Relaxed point defects in BaY2O4 (Pnma)

Each is one defect in a periodic cell, named by the atoms that it adds and removes. Nearby atoms may have rearranged, and its site needn't be the most stable one. Unless it was free, the lattice is the bulk crystal's, which may come from another functional.

Ca in place of one Y atom (Ba12CaO48Y23, charge +1), loosely relaxed in r2SCAN:
84
Lattice="0 -10.3655 0 -10.4118 0 0 0 0 -12.1266" pbc="T T T"
O -9.211 -0.865 -11.955
O -9.199 -7.762 -11.925
O -9.22 -4.314 -11.931
O -5.943 -7.77 -11.227
O -5.926 -4.322 -11.227
O -5.935 -0.866 -11.221
Y -4.426 -9.507 -10.764
Y -0.804 -7.786 -10.811
Y -4.441 -6.046 -10.791
Y -0.807 -4.329 -10.791
Y -4.431 -2.595 -10.784
Y -0.817 -0.877 -10.826
Ba -7.815 -9.497 -10.357
Ba -7.827 -6.047 -10.313
Ba -7.839 -2.599 -10.331
O -3.018 -7.774 -10.223
O -3.013 -4.333 -10.186
O -3.018 -0.868 -10.181
O -0.235 -9.507 -9.558
O -0.189 -2.607 -9.503
O -0.252 -6.115 -9.384
O -5.366 -9.505 -8.692
O -5.336 -6.033 -8.674
O -5.351 -2.617 -8.689
O -8.145 -7.7 -8.084
O -8.114 -1.057 -8.095
O -8.228 -4.383 -7.965
Ba -2.55 -9.535 -7.861
Ba -2.664 -6.039 -7.89
Ba -2.624 -2.607 -7.881
Ca -9.456 -9.665 -7.669
Y -5.995 -7.781 -7.407
Y -9.551 -6.051 -7.383
Y -6.01 -4.312 -7.377
Y -9.643 -2.611 -7.418
Y -5.976 -0.882 -7.412
O -0.722 -4.359 -6.961
O -0.722 -0.942 -6.959
O -0.44 -8.289 -6.528
O -3.925 -7.756 -6.253
O -4.004 -4.329 -6.271
O -3.959 -0.846 -6.262
O -6.441 -9.501 -5.859
O -6.435 -6.06 -5.843
O -6.397 -2.586 -5.836
O -9.972 -9.053 -5.524
O -9.688 -2.555 -5.162
O -9.766 -6.044 -5.15
Y -0.855 -0.859 -4.769
Y -4.409 -9.488 -4.734
Y -4.439 -6.027 -4.714
Y -0.77 -4.255 -4.731
Y -4.402 -2.585 -4.74
Y -0.934 -7.609 -4.441
Ba -7.802 -7.758 -4.282
Ba -7.75 -0.868 -4.253
Ba -7.792 -4.312 -4.245
O -2.211 -9.473 -4.054
O -2.178 -2.529 -4.147
O -2.251 -5.914 -4.045
O -5.052 -7.769 -3.431
O -5.045 -4.297 -3.432
O -5.052 -0.858 -3.444
O -10.157 -0.789 -2.753
O -10.21 -7.769 -2.618
O -10.221 -4.31 -2.648
O -7.405 -6.037 -1.959
O -7.402 -2.577 -1.967
O -7.4 -9.496 -1.946
Ba -2.578 -4.311 -1.802
Ba -2.587 -0.858 -1.819
Ba -2.65 -7.78 -1.68
Y -6.02 -7.766 -1.351
Y -9.611 -2.577 -1.353
Y -9.599 -9.503 -1.313
Y -9.598 -6.019 -1.3
Y -5.983 -4.307 -1.348
Y -5.98 -0.859 -1.336
O -4.497 -9.501 -0.89
O -4.499 -6.041 -0.901
O -4.49 -2.581 -0.904
O -1.211 -9.514 -0.236
O -1.199 -6.039 -0.197
O -1.198 -2.599 -0.226

Ca in place of one Y atom (Ba12CaO48Y23, atomic moments summing to 0.9 μB), relaxed in r2SCAN:
84
Lattice="0 -10.3655 0 -10.4118 0 0 0 0 -12.1266" pbc="T T T"
O -9.21 -7.772 -11.929
O -9.214 -4.318 -11.929
O -9.21 -0.864 -11.928
O -5.941 -7.771 -11.224
O -5.928 -4.318 -11.232
O -5.94 -0.864 -11.223
Y -4.449 -9.5 -10.769
Y -0.817 -7.776 -10.813
Y -4.434 -6.047 -10.783
Y -0.813 -4.318 -10.808
Y -4.434 -2.589 -10.781
Y -0.817 -0.861 -10.813
Ba -7.831 -6.044 -10.307
Ba -7.83 -2.589 -10.307
Ba -7.874 -9.501 -10.246
O -3.023 -7.772 -10.205
O -3.018 -4.318 -10.214
O -3.024 -0.863 -10.205
O -0.219 -9.502 -9.544
O -0.198 -6.045 -9.496
O -0.199 -2.593 -9.493
O -5.391 -9.502 -8.695
O -5.373 -6.035 -8.696
O -5.374 -2.601 -8.696
O -8.168 -7.688 -8.046
O -8.219 -4.318 -7.996
O -8.169 -0.947 -8.045
Ba -2.579 -9.501 -7.868
Ba -2.642 -6.041 -7.874
Ba -2.643 -2.598 -7.874
Ca -9.609 -9.5 -7.413
Y -6.01 -7.767 -7.397
Y -9.626 -6.065 -7.418
Y -6.016 -4.317 -7.385
Y -9.624 -2.572 -7.415
Y -6.011 -0.868 -7.396
O -0.72 -4.317 -6.96
O -0.752 -7.723 -6.938
O -0.75 -0.912 -6.938
O -3.99 -7.772 -6.263
O -3.996 -4.318 -6.264
O -3.99 -0.865 -6.264
O -6.411 -9.5 -5.857
O -6.399 -6.043 -5.846
O -6.401 -2.595 -5.846
O -9.681 -6.049 -5.159
O -9.68 -2.589 -5.157
O -9.718 -9.502 -5.077
Y -4.399 -9.502 -4.749
Y -0.789 -7.767 -4.721
Y -4.394 -6.047 -4.738
Y -0.772 -4.32 -4.724
Y -4.394 -2.589 -4.739
Y -0.787 -0.871 -4.717
Ba -7.764 -7.771 -4.261
Ba -7.767 -4.319 -4.254
Ba -7.763 -0.863 -4.262
O -2.194 -9.502 -4.128
O -2.187 -6.036 -4.115
O -2.187 -2.603 -4.115
O -5.013 -7.775 -3.424
O -5.013 -4.318 -3.424
O -5.014 -0.862 -3.424
O -10.222 -7.77 -2.635
O -10.213 -4.318 -2.644
O -10.224 -0.865 -2.633
O -7.39 -9.501 -1.948
O -7.389 -6.045 -1.934
O -7.39 -2.591 -1.934
Ba -2.58 -7.776 -1.813
Ba -2.574 -4.319 -1.814
Ba -2.58 -0.863 -1.811
Y -9.591 -9.502 -1.319
Y -5.981 -7.777 -1.339
Y -9.596 -6.043 -1.322
Y -5.974 -4.318 -1.345
Y -9.598 -2.591 -1.323
Y -5.981 -0.86 -1.339
O -4.484 -9.501 -0.894
O -4.479 -6.049 -0.9
O -4.48 -2.588 -0.9
O -1.202 -9.501 -0.229
O -1.201 -6.04 -0.221
O -1.202 -2.596 -0.22

Ca in place of one Y atom (Ba24CaO96Y47, charge -1), relaxed in r2SCAN:
168
Lattice="-10.4118 -10.3655 0 10.4118 -10.3655 0 0 -10.3655 12.1266" pbc="T T T"
O 1.204 -18.14 0.2
O 1.202 -14.683 0.206
O -9.207 -11.229 0.2
O 1.205 -11.229 0.213
O 1.205 -7.775 0.213
O 1.202 -4.321 0.206
O -5.934 -14.685 0.891
O 4.478 -14.684 0.891
O -5.939 -11.23 0.899
O 4.472 -11.231 0.893
O -5.939 -7.774 0.899
O 4.473 -7.773 0.893
Y -0.811 -18.147 1.313
Y -4.44 -16.412 1.339
Y -0.811 -14.686 1.31
Y -4.436 -12.957 1.34
Y 5.972 -12.957 1.339
Y -0.811 -11.23 1.314
Y 9.602 -11.223 1.313
Y -4.457 -9.502 1.345
Y -0.812 -7.774 1.314
Y -4.436 -6.047 1.34
Y -0.811 -4.318 1.31
Y 5.977 -9.502 1.351
Ba 2.574 -16.414 1.813
Ba -7.838 -12.956 1.812
Ba 2.571 -12.957 1.813
Ba 2.57 -9.502 1.808
Ba 2.571 -6.046 1.813
O -3.028 -18.136 1.913
O -3.024 -14.684 1.913
O 7.388 -14.686 1.914
O -3.025 -11.227 1.923
O 7.384 -11.234 1.913
Ba -7.883 -9.502 1.881
O -3.025 -7.777 1.923
O -0.221 -19.868 2.572
O -0.197 -16.407 2.617
O -0.193 -12.957 2.625
O -0.194 -9.502 2.628
O -0.194 -6.047 2.625
O -0.197 -2.598 2.617
O -5.404 -16.41 3.423
O 5.04 -16.402 3.429
O -5.373 -12.968 3.428
O 5.009 -12.96 3.423
O -5.391 -9.502 3.432
O 5.014 -9.502 3.422
O 2.235 -21.68 4.076
O 2.235 -18.054 4.077
O -8.23 -14.696 4.127
O 2.182 -14.674 4.126
O 2.184 -11.229 4.128
O 2.184 -7.775 4.128
Ba -2.636 -16.409 4.244
Ba 7.781 -16.415 4.248
Ba -2.631 -12.954 4.249
Ba 7.776 -12.96 4.244
Ba -2.633 -9.502 4.247
Ba -2.553 -19.868 4.258
Y 0.764 -23.288 4.708
Ca 0.788 -19.869 4.725
Y -6.011 -18.143 4.734
Y 4.387 -18.132 4.731
Y 0.763 -16.448 4.708
Y -6.025 -14.682 4.739
Y 4.387 -14.687 4.74
Y 0.768 -12.967 4.713
Y -6.025 -11.237 4.731
Y 4.402 -11.227 4.734
Y 0.771 -9.502 4.711
Y 0.768 -6.039 4.713
O -0.778 -21.663 5.181
O -0.779 -18.071 5.181
O -0.733 -14.677 5.159
O 9.679 -14.693 5.159
O -0.729 -11.228 5.158
O -0.729 -7.777 5.158
O -4.009 -21.595 5.847
O -4.009 -18.14 5.846
O -4.004 -14.687 5.849
O 6.408 -14.684 5.849
O 6.419 -18.138 5.852
O -3.992 -11.232 5.852
O 4.01 -19.868 6.27
O -6.408 -16.413 6.272
O 4.011 -16.409 6.28
O -6.401 -12.961 6.279
O 4.003 -12.957 6.272
O 3.997 -9.502 6.268
O 0.746 -23.327 6.965
O 0.714 -19.868 7.044
O -9.678 -16.413 6.958
O 0.746 -16.408 6.965
O 0.734 -12.956 6.958
O 0.733 -9.502 6.956
Y -0.763 -25.041 7.399
Y -0.759 -21.584 7.394
Y -4.395 -19.867 7.371
Y 6.019 -19.868 7.377
Y -0.759 -18.152 7.394
Y -4.391 -16.417 7.379
Y 6.019 -16.412 7.38
Y -0.763 -14.695 7.399
Y -4.393 -12.958 7.38
Y 6.021 -12.953 7.379
Y -0.768 -11.232 7.4
Y -0.768 -7.772 7.4
Ba 2.626 -21.589 7.867
Ba -7.777 -18.139 7.867
Ba 2.626 -18.146 7.867
Ba -7.776 -14.683 7.87
Ba 2.635 -14.687 7.87
Ba 2.635 -11.23 7.867
O -2.186 -23.33 8.001
O -2.196 -19.868 7.99
O -2.186 -16.405 8.001
O 8.233 -16.41 7.989
O -2.178 -12.96 7.989
O -2.179 -9.502 7.989
O -5.02 -21.594 8.693
O 5.401 -21.594 8.695
O -5.021 -18.141 8.693
O 5.401 -18.142 8.694
O -5.014 -14.686 8.694
O 5.398 -14.683 8.694
O 0.195 -28.505 9.483
O 0.194 -25.051 9.489
O 0.179 -21.605 9.511
O 0.179 -18.13 9.511
O 0.194 -14.684 9.489
O 0.196 -11.23 9.483
O 3.023 -23.323 10.198
O -7.391 -19.867 10.179
O 3.02 -19.868 10.201
O -7.388 -16.411 10.194
O 3.023 -16.412 10.197
O 3.024 -12.959 10.194
Ba -2.571 -25.048 10.307
Ba -2.573 -21.595 10.303
Ba 7.842 -21.596 10.304
Ba -2.573 -18.141 10.303
Ba 7.841 -18.14 10.304
Ba -2.571 -14.688 10.307
Y 0.808 -26.78 10.802
Y 4.44 -25.048 10.777
Y 0.807 -23.323 10.804
Y -5.982 -21.591 10.782
Y 4.439 -21.594 10.777
Y -9.6 -19.868 10.805
Y 0.801 -19.868 10.796
Y -5.982 -18.145 10.782
Y 4.439 -18.141 10.777
Y 0.807 -16.412 10.803
Y 4.44 -14.687 10.777
Y 0.808 -12.956 10.802
O -4.481 -23.319 11.222
O 5.937 -23.321 11.222
O -4.483 -19.868 11.226
O 5.936 -19.868 11.228
O -4.481 -16.416 11.222
O 5.937 -16.414 11.222
O -1.208 -26.771 11.895
O -1.209 -23.319 11.909
O -1.208 -19.868 11.91
O 9.199 -19.868 11.883
O -1.209 -16.416 11.908
O -1.207 -12.965 11.895

One O vacancy (Ba12O47Y24, charge +1, atomic moments summing to 0.4 μB), loosely relaxed in r2SCAN:
83
Lattice="0 -10.3655 0 -10.4118 0 0 0 0 -12.1266" pbc="T T T"
O -9.213 -7.772 -11.937
O -9.215 -4.319 -11.928
O -9.213 -0.865 -11.937
O -5.931 -7.772 -11.224
O -5.937 -4.318 -11.225
O -5.931 -0.864 -11.224
Y -4.418 -9.501 -10.769
Y -0.81 -7.765 -10.818
Y -4.437 -6.042 -10.777
Y -0.807 -4.319 -10.796
Y -4.437 -2.594 -10.778
Y -0.81 -0.872 -10.818
Ba -7.809 -9.501 -10.37
Ba -7.844 -6.047 -10.316
Ba -7.844 -2.59 -10.316
O -3.014 -7.772 -10.194
O -3.016 -4.318 -10.181
O -3.014 -0.865 -10.194
O -0.174 -9.501 -9.5
O -0.2 -6.058 -9.476
O -0.201 -2.579 -9.476
O -5.38 -9.502 -8.688
O -5.389 -6.046 -8.689
O -5.388 -2.591 -8.689
O -8.221 -7.774 -8.02
O -8.232 -4.318 -7.981
O -8.221 -0.864 -8.019
Ba -2.631 -6.05 -7.878
Ba -2.631 -2.587 -7.879
Ba -2.634 -9.501 -7.844
Y -9.633 -9.501 -7.532
Y -6.013 -7.775 -7.391
Y -9.63 -6.046 -7.399
Y -6.015 -4.319 -7.388
Y -9.63 -2.59 -7.399
Y -6.013 -0.862 -7.391
O -0.725 -4.319 -6.961
O -0.668 -7.839 -6.902
O -0.667 -0.798 -6.901
O -3.993 -7.774 -6.267
O -4.007 -4.318 -6.276
O -3.992 -0.864 -6.267
O -6.425 -9.501 -5.837
O -6.421 -6.055 -5.845
O -6.421 -2.582 -5.845
O -9.701 -6.047 -5.156
O -9.701 -2.591 -5.156
Y -4.4 -9.501 -4.736
Y -0.843 -7.699 -4.691
Y -4.415 -6.042 -4.743
Y -0.757 -4.319 -4.722
Y -4.415 -2.595 -4.743
Y -0.844 -0.938 -4.69
O -2.157 -9.502 -4.151
Ba -7.764 -7.762 -4.237
Ba -7.781 -4.319 -4.249
Ba -7.764 -0.876 -4.238
O -2.191 -6.04 -4.135
O -2.191 -2.598 -4.135
O -5.023 -7.774 -3.429
O -5.025 -4.319 -3.433
O -5.024 -0.862 -3.43
O -10.206 -7.792 -2.687
O -10.206 -0.845 -2.687
O -10.229 -4.319 -2.638
O -7.391 -9.501 -1.93
O -7.392 -6.051 -1.946
O -7.392 -2.586 -1.947
Ba -2.592 -7.778 -1.788
Ba -2.575 -4.318 -1.804
Ba -2.592 -0.859 -1.788
Y -9.605 -9.501 -1.333
Y -5.978 -7.772 -1.335
Y -9.6 -6.045 -1.33
Y -5.978 -4.319 -1.344
Y -9.6 -2.592 -1.331
Y -5.978 -0.865 -1.336
O -4.475 -9.501 -0.891
O -4.478 -6.047 -0.896
O -4.478 -2.591 -0.897
O -1.205 -9.501 -0.218
O -1.2 -6.051 -0.212
O -1.2 -2.586 -0.211

One Ba vacancy (Ba11O48Y24, charge -2), relaxed in r2SCAN:
83
Lattice="0 -10.3655 0 -10.4118 0 0 0 0 -12.1266" pbc="T T T"
O -9.272 -7.706 -11.978
O -9.27 -0.925 -11.977
O -9.203 -4.318 -11.923
O -5.884 -7.707 -11.268
O -5.884 -0.925 -11.268
O -5.936 -4.316 -11.224
Y -0.809 -7.792 -10.803
Y -4.428 -6.042 -10.804
Y -0.776 -4.316 -10.807
Y -4.427 -2.59 -10.803
Y -0.808 -0.844 -10.805
Y -4.639 -9.498 -10.738
Ba -7.844 -6.261 -10.302
Ba -7.85 -2.372 -10.305
O -3.038 -7.773 -10.222
O -3 -4.317 -10.184
O -3.037 -0.86 -10.223
O -0.198 -6.057 -9.491
O -0.198 -2.575 -9.491
O -0.347 -9.5 -9.444
O -5.383 -6.056 -8.689
O -5.385 -2.576 -8.69
O -5.288 -9.5 -8.599
Ba -2.624 -9.499 -7.903
Ba -2.644 -6.051 -7.891
O -8.235 -4.317 -7.945
Ba -2.643 -2.582 -7.891
O -8.235 -7.713 -7.848
O -8.235 -0.92 -7.848
Y -9.587 -9.5 -7.529
Y -6.022 -7.782 -7.391
Y -9.656 -6.037 -7.398
Y -6.027 -4.317 -7.405
Y -9.656 -2.598 -7.399
Y -6.022 -0.85 -7.389
O -0.742 -7.751 -6.965
O -0.764 -4.317 -6.956
O -0.741 -0.881 -6.965
O -4.005 -7.76 -6.258
O -3.999 -4.316 -6.278
O -4.005 -0.873 -6.259
O -6.395 -9.499 -5.834
O -6.392 -6.033 -5.838
O -6.393 -2.601 -5.838
O -9.68 -9.5 -5.226
O -9.69 -6.032 -5.155
O -9.689 -2.601 -5.155
Y -4.39 -9.5 -4.745
Y -0.757 -7.787 -4.733
Y -4.396 -6.043 -4.74
Y -0.784 -4.318 -4.716
Y -4.396 -2.589 -4.74
Y -0.758 -0.846 -4.733
Ba -7.793 -7.779 -4.278
Ba -7.772 -4.318 -4.257
Ba -7.789 -0.853 -4.276
O -2.181 -9.499 -4.137
O -2.182 -6.054 -4.127
O -2.182 -2.58 -4.128
O -4.998 -7.772 -3.428
O -5.023 -4.316 -3.43
O -4.997 -0.861 -3.428
O -10.206 -7.794 -2.65
O -10.245 -4.315 -2.651
O -10.205 -0.84 -2.651
O -7.365 -9.498 -2.006
O -7.391 -6.046 -1.957
O -7.391 -2.588 -1.958
Ba -2.559 -7.784 -1.795
Ba -2.581 -4.315 -1.818
Ba -2.557 -0.848 -1.797
Y -5.976 -7.779 -1.348
Y -9.612 -6.047 -1.332
Y -5.996 -4.317 -1.324
Y -9.611 -2.584 -1.33
Y -5.978 -0.855 -1.349
Y -9.512 -9.5 -1.215
O -4.495 -9.501 -0.907
O -4.467 -6.026 -0.929
O -4.468 -2.605 -0.93
O -1.177 -9.499 -0.216
O -1.232 -6.025 -0.221
O -1.233 -2.606 -0.221

One Y vacancy (Ba12O48Y23, charge -3), loosely relaxed in r2SCAN:
83
Lattice="0 -10.3655 0 -10.4118 0 0 0 0 -12.1266" pbc="T T T"
O -9.236 -7.772 -11.917
O -9.233 -4.32 -11.926
O -9.236 -0.868 -11.917
O -5.926 -4.319 -11.253
O -5.951 -7.747 -11.227
O -5.951 -0.892 -11.226
Y -0.867 -7.773 -10.869
Y -0.867 -0.866 -10.869
Y -4.438 -6.053 -10.8
Y -0.805 -4.32 -10.814
Y -4.438 -2.586 -10.8
Y -4.541 -9.502 -10.716
Ba -7.833 -6.058 -10.335
O -3.019 -4.319 -10.28
Ba -7.834 -2.582 -10.335
O -3.061 -7.769 -10.244
O -3.061 -0.87 -10.243
Ba -8.163 -9.502 -9.79
O -0.362 -9.502 -9.651
O -0.225 -6.064 -9.531
O -0.225 -2.575 -9.531
O -5.482 -9.503 -8.693
O -5.333 -6.01 -8.698
O -5.334 -2.63 -8.697
O -8.047 -7.483 -8.114
O -8.047 -1.156 -8.114
O -8.231 -4.32 -8.003
Ba -2.657 -6.022 -7.895
Ba -2.657 -2.618 -7.895
Ba -2.196 -9.503 -7.788
Y -5.974 -7.752 -7.399
Y -9.652 -6.115 -7.422
Y -6.054 -4.32 -7.386
Y -9.652 -2.523 -7.421
Y -5.974 -0.887 -7.397
O -0.726 -4.32 -6.966
O -0.881 -7.525 -6.869
O -0.881 -1.115 -6.87
O -3.981 -7.751 -6.25
O -3.98 -0.888 -6.251
O -3.995 -4.319 -6.246
O -6.366 -9.502 -5.864
O -6.371 -6.032 -5.83
O -6.371 -2.608 -5.831
O -9.621 -6.038 -5.14
O -9.621 -2.602 -5.139
O -9.709 -9.503 -4.902
Y -4.368 -9.503 -4.795
Y -0.754 -4.321 -4.75
Y -0.711 -7.799 -4.721
Y -4.369 -6.05 -4.739
Y -4.369 -2.589 -4.739
Y -0.711 -0.842 -4.721
Ba -7.772 -7.801 -4.302
Ba -7.762 -4.32 -4.256
Ba -7.77 -0.839 -4.303
O -2.186 -9.503 -4.146
O -2.172 -6.024 -4.075
O -2.173 -2.616 -4.075
O -4.997 -7.785 -3.42
O -5.005 -4.319 -3.417
O -4.996 -0.854 -3.42
O -10.245 -7.744 -2.576
O -10.196 -4.32 -2.647
O -10.244 -0.896 -2.577
O -7.385 -9.503 -1.988
O -7.386 -6.047 -1.928
O -7.387 -2.592 -1.928
Ba -2.584 -7.782 -1.844
Ba -2.561 -4.32 -1.836
Ba -2.584 -0.857 -1.845
Y -5.969 -4.32 -1.355
Y -9.58 -9.502 -1.304
Y -5.991 -7.792 -1.329
Y -9.605 -6.048 -1.324
Y -9.606 -2.592 -1.324
Y -5.991 -0.849 -1.328
O -4.513 -9.503 -0.878
O -4.485 -6.053 -0.921
O -4.484 -2.587 -0.921
O -1.229 -9.502 -0.306
O -1.228 -6.026 -0.256
O -1.228 -2.613 -0.256

One Y vacancy (Ba12O48Y23, charge -2, atomic moments summing to 0.8 μB), relaxed in r2SCAN:
83
Lattice="0 -10.3655 0 -10.4118 0 0 0 0 -12.1266" pbc="T T T"
O -9.225 -4.32 -11.964
O -9.229 -7.768 -11.939
O -9.228 -0.872 -11.939
O -5.955 -7.751 -11.215
O -5.932 -4.319 -11.246
O -5.955 -0.888 -11.215
Y -0.86 -7.773 -10.866
Y -0.86 -0.867 -10.865
Y -4.442 -6.051 -10.794
Y -0.8 -4.32 -10.829
Y -4.442 -2.588 -10.794
Y -4.543 -9.502 -10.712
Ba -7.832 -6.061 -10.335
O -3.009 -4.319 -10.279
Ba -7.834 -2.579 -10.334
O -3.056 -7.769 -10.244
O -3.055 -0.87 -10.244
Ba -8.158 -9.503 -9.757
O -0.358 -9.502 -9.656
O -0.217 -6.058 -9.534
O -0.217 -2.582 -9.533
O -5.449 -9.503 -8.67
O -5.321 -6.01 -8.684
O -5.321 -2.63 -8.684
O -8.039 -7.482 -8.092
O -8.039 -1.157 -8.092
O -8.234 -4.32 -7.983
Ba -2.646 -6.028 -7.898
Ba -2.645 -2.612 -7.898
Ba -2.237 -9.503 -7.817
Y -5.967 -7.752 -7.391
Y -9.644 -6.117 -7.424
Y -6.047 -4.319 -7.382
Y -9.644 -2.523 -7.423
Y -5.967 -0.888 -7.392
O -0.726 -4.32 -6.964
O -0.861 -7.569 -6.858
O -0.86 -1.069 -6.859
O -3.965 -7.753 -6.238
O -3.988 -4.32 -6.247
O -3.965 -0.886 -6.237
O -6.379 -9.503 -5.841
O -6.372 -6.032 -5.816
O -6.373 -2.608 -5.816
O -9.649 -6.044 -5.139
O -9.649 -2.595 -5.139
O -9.745 -9.503 -4.949
Y -4.373 -9.503 -4.777
Y -0.745 -4.321 -4.753
Y -0.821 -7.714 -4.72
Y -4.379 -6.042 -4.735
Y -4.379 -2.598 -4.735
Y -0.821 -0.928 -4.719
Ba -7.746 -7.77 -4.284
Ba -7.777 -4.32 -4.259
Ba -7.745 -0.87 -4.283
O -2.183 -9.503 -4.132
O -2.179 -6.015 -4.073
O -2.179 -2.626 -4.072
O -5.004 -7.778 -3.418
O -5.015 -4.32 -3.417
O -5.004 -0.861 -3.418
O -10.185 -7.795 -2.667
O -10.203 -4.32 -2.657
O -10.185 -0.844 -2.666
O -7.376 -9.503 -1.994
O -7.388 -6.05 -1.949
O -7.387 -2.589 -1.948
Ba -2.603 -7.79 -1.819
Ba -2.573 -4.32 -1.828
Ba -2.604 -0.849 -1.819
Y -5.975 -4.32 -1.352
Y -9.554 -9.503 -1.284
Y -5.996 -7.789 -1.318
Y -9.604 -6.053 -1.348
Y -9.604 -2.586 -1.349
Y -5.996 -0.851 -1.317
O -4.514 -9.503 -0.872
O -4.491 -6.054 -0.913
O -4.49 -2.586 -0.913
O -1.215 -9.503 -0.312
O -1.216 -6.038 -0.277
O -1.216 -2.602 -0.277

One interstitial Ba atom (Ba13O48Y24, charge +2), loosely relaxed in r2SCAN:
85
Lattice="0 -10.3655 0 -10.4118 0 0 0 0 -12.1266" pbc="T T T"
O -9.222 -7.759 -11.912
Ba -2.84 -3.97 -11.88
O -9.219 -0.81 -11.92
O -9.198 -4.296 -11.799
O -5.866 -7.736 -11.2
O -6.049 -0.707 -11.233
O -5.778 -4.257 -11.144
Y -4.4 -9.436 -10.795
Y -0.798 -7.812 -10.767
Y -0.812 -0.831 -10.83
Y -4.464 -6.137 -10.557
Y -4.805 -2.267 -10.593
Ba -7.873 -9.438 -10.283
Ba -7.75 -6.055 -10.335
Y -0.437 -4.488 -10.307
Ba -7.936 -2.513 -10.331
O -3.069 -0.94 -10.231
O -3.013 -7.8 -10.136
O -2.745 -4.546 -9.617
O -0.222 -9.52 -9.474
O -0.125 -2.511 -9.479
O -10.35 -6.273 -9.385
O -5.371 -9.519 -8.705
O -5.472 -6.071 -8.652
O -5.499 -2.533 -8.609
O -8.24 -4.313 -8.132
O -8.183 -7.843 -7.979
O -8.222 -0.835 -8.017
Ba -2.642 -9.53 -7.847
Ba -2.621 -2.598 -7.806
Ba -2.549 -6.126 -7.624
Y -9.652 -9.509 -7.392
Y -6.032 -7.823 -7.372
Y -6.068 -4.309 -7.383
Y -9.561 -2.541 -7.402
Y -9.457 -6.116 -7.34
Y -6.067 -0.805 -7.328
O -0.593 -4.334 -7.079
O -0.649 -7.797 -6.914
O -0.699 -0.877 -6.946
O -4.093 -4.305 -6.285
O -4.049 -0.826 -6.252
O -4.072 -7.816 -6.241
O -6.498 -6.046 -5.872
O -6.435 -9.486 -5.803
O -6.475 -2.586 -5.847
O -9.626 -2.583 -5.181
O -9.666 -9.505 -5.136
O -9.612 -6.043 -5.131
Y -0.569 -4.308 -4.904
Y -4.51 -6.073 -4.832
Y -4.464 -2.541 -4.817
Y -4.404 -9.483 -4.702
Y -0.746 -7.8 -4.697
Y -0.761 -0.846 -4.725
O -2.179 -6.039 -4.473
O -2.174 -2.609 -4.334
Ba -7.792 -7.781 -4.201
Ba -7.802 -0.85 -4.227
O -2.18 -9.495 -4.131
Ba -7.731 -4.308 -4.147
O -5.011 -7.713 -3.395
O -5.021 -4.306 -3.445
O -5.043 -0.857 -3.427
O -10.208 -4.311 -2.656
O -10.187 -0.842 -2.657
O -10.289 -7.698 -2.576
Ba -2.527 -4.434 -2.623
O -7.391 -9.406 -1.924
O -7.38 -2.563 -1.879
Ba -2.599 -0.806 -1.871
O -7.372 -5.978 -1.81
Ba -2.561 -7.73 -1.726
Y -6.011 -0.783 -1.384
Y -9.606 -9.461 -1.318
Y -5.952 -7.706 -1.332
Y -5.943 -4.261 -1.294
Y -9.613 -2.549 -1.347
Y -9.612 -5.999 -1.25
O -4.468 -9.451 -0.898
O -4.538 -2.466 -0.859
O -4.375 -5.933 -0.842
O -1.163 -2.376 -0.347
O -1.233 -9.459 -0.193
O -1.176 -5.95 -0.048

One interstitial Y atom (Ba12O48Y25, charge +3), loosely relaxed in r2SCAN:
85
Lattice="0 -10.3655 0 -10.4118 0 0 0 0 -12.1266" pbc="T T T"
O -9.136 -4.136 -11.971
O -9.136 -1.054 -11.972
O -9.133 -7.775 -11.903
O -6.127 -4.151 -11.327
O -6.132 -1.039 -11.327
O -5.928 -7.774 -11.204
Y -0.743 -7.775 -10.792
Y -0.782 -4.302 -10.799
Y -4.451 -2.592 -10.817
Y -0.783 -0.882 -10.801
Y -4.408 -9.472 -10.743
Y -4.41 -6.073 -10.743
Ba -7.815 -9.528 -10.32
Ba -7.816 -6.021 -10.316
O -3.033 -4.314 -10.286
O -3.034 -0.869 -10.285
O -3.013 -7.774 -10.233
O -0.112 -9.546 -9.507
O -0.115 -6.004 -9.505
Ba -7.891 -2.586 -9.432
O -0.214 -2.592 -9.429
O -5.401 -9.541 -8.724
O -5.4 -6.009 -8.724
O -5.372 -2.591 -8.659
O -8.205 -7.774 -7.988
Ba -2.666 -2.594 -7.951
Ba -2.585 -9.496 -7.88
Ba -2.586 -6.052 -7.882
O -8.216 -4.298 -7.672
O -8.217 -0.884 -7.666
Y -9.619 -9.483 -7.376
Y -5.995 -7.774 -7.403
Y -9.619 -6.064 -7.376
Y -5.906 -4.357 -7.268
Y -5.904 -0.826 -7.266
Y -9.843 -2.593 -7.169
O -0.712 -7.774 -6.958
O -0.772 -4.333 -6.918
O -0.772 -0.852 -6.918
O -3.956 -7.774 -6.31
O -3.902 -4.33 -6.255
O -3.901 -0.853 -6.255
O -6.338 -9.469 -5.847
O -6.338 -6.08 -5.846
O -6.3 -2.592 -5.803
O -9.685 -9.502 -5.149
O -9.685 -6.047 -5.149
O -9.76 -2.591 -5.007
Y -4.331 -9.449 -4.753
Y -4.33 -6.1 -4.753
Y -0.72 -7.775 -4.697
Y -0.854 -4.376 -4.695
Y -4.303 -2.592 -4.734
Y -0.855 -0.807 -4.695
Ba -7.728 -7.774 -4.256
Ba -7.79 -4.332 -4.339
Ba -7.789 -0.851 -4.339
O -2.173 -9.453 -4.075
O -2.172 -6.096 -4.076
O -2.145 -2.592 -3.975
O -4.915 -4.352 -3.492
O -4.916 -0.832 -3.491
O -4.974 -7.774 -3.382
O -10.159 -7.774 -2.6
O -10.303 -4.438 -2.647
O -10.304 -0.743 -2.647
O -7.448 -2.593 -2.099
O -7.342 -9.511 -1.947
O -7.341 -6.036 -1.95
Ba -2.521 -7.774 -1.784
Ba -2.556 -4.366 -1.773
Ba -2.558 -0.819 -1.773
Y -5.781 -4.476 -1.556
Y -9.949 -2.589 -1.637
Y -5.787 -0.712 -1.554
Y -9.553 -9.479 -1.327
Y -5.984 -7.773 -1.317
Y -9.551 -6.067 -1.325
O -4.543 -2.593 -0.951
O -4.466 -9.492 -0.858
O -4.462 -6.06 -0.858
O -1.234 -2.592 -0.265
O -1.106 -9.513 -0.178
O -1.105 -6.036 -0.178
Y -7.544 -2.597 -0.028
